Relaxed point defects in SrSi (Pnma)

Each is one defect in a periodic cell, named by the atoms that it adds and removes. Nearby atoms may have rearranged, and its site needn't be the most stable one. Unless it was free, the lattice is the bulk crystal's, which may come from another functional.

One Sr vacancy (Si24Sr23), relaxed in r2SCAN:
47
Lattice="-8.9078 0 6.1185 -17.8155 0 0 0 -12.1396 0" pbc="T T T"
Sr -7.297 -11.128 0.635
Si -4.749 -9.114 0.638
Si -13.663 -5.058 0.637
Si -4.731 -5.058 0.625
Si -4.749 -1.003 0.638
Si -13.594 -9.09 0.66
Sr -16.2 -7.137 0.684
Sr -7.277 -7.088 0.66
Sr -16.2 -2.979 0.684
Sr -7.277 -3.028 0.66
Si -13.594 -1.027 0.66
Sr -20.705 -11.128 2.436
Sr -11.724 -11.128 2.391
Si -18.149 -9.096 2.449
Si -9.207 -9.074 2.356
Sr -20.668 -7.093 2.385
Sr -11.76 -7.087 2.404
Si -18.094 -5.058 2.405
Si -9.189 -5.058 2.43
Sr -20.668 -3.023 2.385
Sr -11.76 -3.029 2.404
Si -18.149 -1.02 2.449
Si -9.207 -1.043 2.356
Si -8.658 -11.128 3.596
Sr -15.015 -9.171 3.625
Sr -15.015 -0.945 3.625
Si -17.608 -11.128 3.723
Si -17.532 -7.08 3.725
Si -8.612 -7.091 3.711
Sr -14.981 -5.058 3.714
Sr -6.06 -5.058 3.729
Si -17.532 -3.036 3.725
Si -8.612 -3.025 3.711
Sr -6.14 -9.173 3.839
Sr -6.14 -0.944 3.839
Si -13.081 -11.128 5.445
Si -13.064 -7.103 5.449
Si -13.064 -3.014 5.449
Si -21.954 -11.128 5.512
Sr -10.433 -9.167 5.485
Sr -19.433 -9.091 5.465
Si -21.97 -7.079 5.455
Sr -19.417 -5.058 5.463
Sr -10.509 -5.058 5.46
Si -21.97 -3.037 5.455
Sr -19.433 -1.025 5.465
Sr -10.433 -0.949 5.485

One Si vacancy (Si23Sr24), relaxed in r2SCAN:
47
Lattice="-8.9078 0 6.1185 -17.8155 0 0 0 -12.1396 0" pbc="T T T"
Si -13.66 -9.11 0.648
Si -4.737 -9.102 0.648
Si -13.66 -1.006 0.648
Si -4.737 -1.015 0.648
Sr -16.275 -11.128 0.743
Sr -7.253 -11.128 0.743
Sr -16.235 -7.09 0.668
Sr -7.294 -7.073 0.657
Si -13.661 -5.058 0.657
Si -4.724 -5.058 0.656
Sr -16.235 -3.027 0.668
Sr -7.294 -3.044 0.657
Sr -20.587 -11.128 2.362
Sr -11.741 -11.128 2.381
Si -9.186 -9.109 2.398
Sr -20.626 -7.09 2.38
Sr -11.751 -7.076 2.399
Si -18.083 -5.058 2.435
Si -9.187 -5.058 2.399
Sr -20.626 -3.027 2.38
Sr -11.751 -3.04 2.399
Si -9.186 -1.008 2.398
Si -18.07 -9.04 2.462
Si -18.07 -1.076 2.462
Si -8.609 -11.128 3.721
Sr -6.054 -9.103 3.736
Sr -14.994 -9.04 3.709
Si -8.621 -7.079 3.701
Si -17.553 -7.035 3.698
Sr -14.989 -5.058 3.716
Sr -6.055 -5.058 3.722
Si -17.553 -3.081 3.698
Si -8.621 -3.038 3.701
Sr -14.994 -1.076 3.709
Sr -6.054 -1.013 3.736
Si -13.16 -11.128 5.414
Sr -19.436 -9.049 5.44
Si -13.096 -7.073 5.449
Si -13.096 -3.043 5.449
Sr -19.436 -1.067 5.44
Si -21.923 -11.128 5.466
Sr -10.53 -9.088 5.458
Si -21.98 -7.079 5.475
Sr -19.425 -5.058 5.457
Sr -10.515 -5.058 5.454
Si -21.98 -3.037 5.475
Sr -10.53 -1.029 5.458
